Relaxed structures: Fd-3m Si(100) on Fddd RuAl2(001)

6 cells of Si(100) on 5 of RuAl2(001), with [01-1] along [010]; the film is strained by +3.7% and +2.0% in the plane and −2.4% along its normal. The learned potential PET-MAD placed the film on the substrate, for up to three pairs of terminations. DFT then relaxed up to 6 Å on each side of the interface, with the rest of the substrate held and the rest of the film rigid, and the same atoms of each slab alone.

The strained slab of Fd-3m Si(100) alone (H12Si102), relaxed in r2SCAN+rVV10:
114
Lattice="6.8574 4.0471 0 -9.3999 8.0941 0 0 0 35.84" pbc="T T F"
Si 5.123 3.087 6.994
Si -0.295 4.435 6.992
Si 3.979 5.028 6.997
Si -5.715 5.785 6.993
Si -1.44 6.376 6.998
Si -6.859 7.725 6.996
Si -1.588 2.71 7.953
Si 1.841 4.732 7.95
Si -3.578 6.081 7.95
Si -0.149 8.105 7.952
Si -5.568 9.454 7.953
Si -2.14 11.477 7.951
Si -0.516 1.068 9.335
Si 2.76 3.002 9.335
Si -2.659 4.351 9.336
Si 0.922 6.464 9.335
Si -4.497 7.812 9.335
Si -1.22 9.746 9.335
Si 4.551 4.057 10.616
Si -0.867 5.406 10.617
Si -6.287 6.755 10.616
Si 1.123 2.033 10.731
Si 2.561 7.429 10.731
Si -2.858 8.778 10.731
Si 0.127 3.719 12.022
Si -5.292 5.068 12.022
Si 3.556 5.742 12.022
Si -1.864 7.091 12.022
Si -7.283 8.44 12.022
Si -3.854 10.464 12.022
Si -1.588 2.708 13.334
Si 1.84 4.731 13.334
Si -3.579 6.08 13.334
Si -0.15 8.104 13.334
Si -5.569 9.453 13.334
Si -2.141 11.476 13.334
Si -0.592 1.021 14.672
Si 2.836 3.044 14.672
Si -2.583 4.393 14.672
Si 0.846 6.417 14.672
Si -4.573 7.766 14.672
Si -1.145 9.789 14.672
Si 1.121 2.033 15.984
Si 4.55 4.057 15.984
Si -0.869 5.406 15.984
Si -6.288 6.755 15.984
Si 2.559 7.429 15.984
Si -2.86 8.778 15.984
Si 0.127 3.719 17.322
Si -5.292 5.068 17.322
Si 3.556 5.742 17.322
Si -1.864 7.091 17.322
Si -7.283 8.44 17.322
Si -3.854 10.464 17.322
Si -1.588 2.708 18.634
Si 1.84 4.731 18.634
Si -3.579 6.08 18.634
Si -0.15 8.104 18.634
Si -5.569 9.453 18.634
Si -2.141 11.476 18.634
Si -0.592 1.021 19.972
Si 2.836 3.044 19.972
Si -2.583 4.393 19.972
Si 0.846 6.417 19.972
Si -4.573 7.766 19.972
Si -1.145 9.789 19.972
Si 1.121 2.033 21.284
Si 4.55 4.057 21.284
Si -0.869 5.406 21.284
Si -6.288 6.755 21.284
Si 2.559 7.429 21.284
Si -2.86 8.778 21.284
Si 0.127 3.719 22.622
Si -5.292 5.068 22.622
Si 3.556 5.742 22.622
Si -1.864 7.091 22.622
Si -7.283 8.44 22.622
Si -3.854 10.464 22.622
Si -1.589 2.708 23.932
Si 1.84 4.731 23.932
Si -3.579 6.08 23.932
Si -0.15 8.104 23.932
Si -5.569 9.453 23.932
Si -2.141 11.476 23.932
Si -0.592 1.022 25.27
Si 2.837 3.046 25.27
Si -2.582 4.395 25.27
Si 0.846 6.418 25.27
Si -4.573 7.767 25.27
Si -1.144 9.791 25.27
Si 1.121 2.037 26.583
Si 4.55 4.06 26.583
Si -0.869 5.409 26.583
Si -6.288 6.758 26.583
Si 2.559 7.433 26.583
Si -2.86 8.782 26.583
Si 0.125 3.722 27.893
Si -5.294 5.071 27.893
Si 3.554 5.746 27.893
Si -1.865 7.095 27.893
Si -7.284 8.444 27.893
Si -3.855 10.467 27.893
H -2.314 2.284 28.813
H -0.865 3.136 28.813
H 1.115 4.308 28.813
H 2.564 5.159 28.813
H -4.304 5.657 28.813
H -2.855 6.508 28.813
H -0.876 7.681 28.813
H -8.274 7.857 28.813
H 0.573 8.532 28.813
H -6.295 9.03 28.813
H -4.846 9.881 28.813
H -2.866 11.053 28.813
